Relaxed crystal structures

ScGeSi (Cmcm), relaxed in r2SCAN:
{"group": "Cmcm", "cell": {"a": 3.771, "b": 15.035, "c": 3.729}, "sites": [["Sc", "4c", 0, 0.106, 0.25], ["Ge", "4c", 0, 0.444, 0.25], ["Si", "4c", 0, 0.7489, 0.25]]}

ScAlSi (Cmcm), relaxed in PBEsol:
{"group": "Cmcm", "cell": {"a": 4.053, "b": 13.975, "c": 3.611}, "sites": [["Sc", "4c", 0, 0.0882, 0.25], ["Si", "4c", 0, 0.4361, 0.25], ["Al", "4c", 0, 0.738, 0.25]]}

ScGaSi (Cmcm), relaxed in PBEsol:
{"group": "Cmcm", "cell": {"a": 3.98, "b": 14.06, "c": 3.638}, "sites": [["Sc", "4c", 0, 0.0909, 0.25], ["Si", "4c", 0, 0.4394, 0.25], ["Ga", "4c", 0, 0.7403, 0.25]]}

TaAlSi (Cmcm), relaxed in PBEsol:
{"group": "Cmcm", "cell": {"a": 3.656, "b": 13.64, "c": 3.65}, "sites": [["Ta", "4c", 0, 0.0942, 0.25], ["Si", "4c", 0, 0.4369, 0.25], ["Al", "4c", 0, 0.7499, 0.25]]}

ZrAlSi (Cmcm), relaxed in r2SCAN:
{"group": "Cmcm", "cell": {"a": 3.874, "b": 14.453, "c": 3.759}, "sites": [["Zr", "4c", 0, 0.0922, 0.25], ["Si", "4c", 0, 0.4376, 0.25], ["Al", "4c", 0, 0.7502, 0.25]]}

VSiB (Cmcm), relaxed in PBEsol:
{"group": "Cmcm", "cell": {"a": 3.085, "b": 12.654, "c": 3.035}, "sites": [["V", "4c", 0, 0.404, 0.25], ["Si", "4c", 0, 0.2008, 0.25], ["B", "4c", 0, 0.0338, 0.25]]}

NbSiB (Cmcm), relaxed in PBEsol:
{"group": "Cmcm", "cell": {"a": 3.268, "b": 13.433, "c": 3.167}, "sites": [["Nb", "4c", 0, 0.4025, 0.25], ["Si", "4c", 0, 0.2023, 0.25], ["B", "4c", 0, 0.0328, 0.25]]}

NbSiB (Pmmm), relaxed in r2SCAN:
{"group": "Pmmm", "cell": {"a": 3.295, "b": 13.462, "c": 3.181}, "sites": [["Nb", "1a", 0, 0, 0], ["Nb", "1f", 0.5, 0.5, 0], ["Nb", "2n", 0, 0.1959, 0.5], ["B", "2p", 0.5, 0.0674, 0.5], ["B", "2o", 0.5, 0.1341, 0], ["Si", "2o", 0.5, 0.3028, 0], ["Si", "2n", 0, 0.3992, 0.5]]}

NbSiB (Cmcm), relaxed in r2SCAN:
{"group": "Cmcm", "cell": {"a": 3.3, "b": 40.444, "c": 3.184}, "sites": [["Nb", "4c", 0, 0.4667, 0.25], ["Nb", "4c", 0, 0.5978, 0.25], ["Nb", "4c", 0, 0.8008, 0.25], ["B", "4c", 0, 0.011, 0.25], ["B", "4c", 0, 0.0555, 0.25], ["B", "4c", 0, 0.922, 0.25], ["Si", "4c", 0, 0.8662, 0.25], ["Si", "4c", 0, 0.6661, 0.25], ["Si", "4c", 0, 0.7338, 0.25]]}
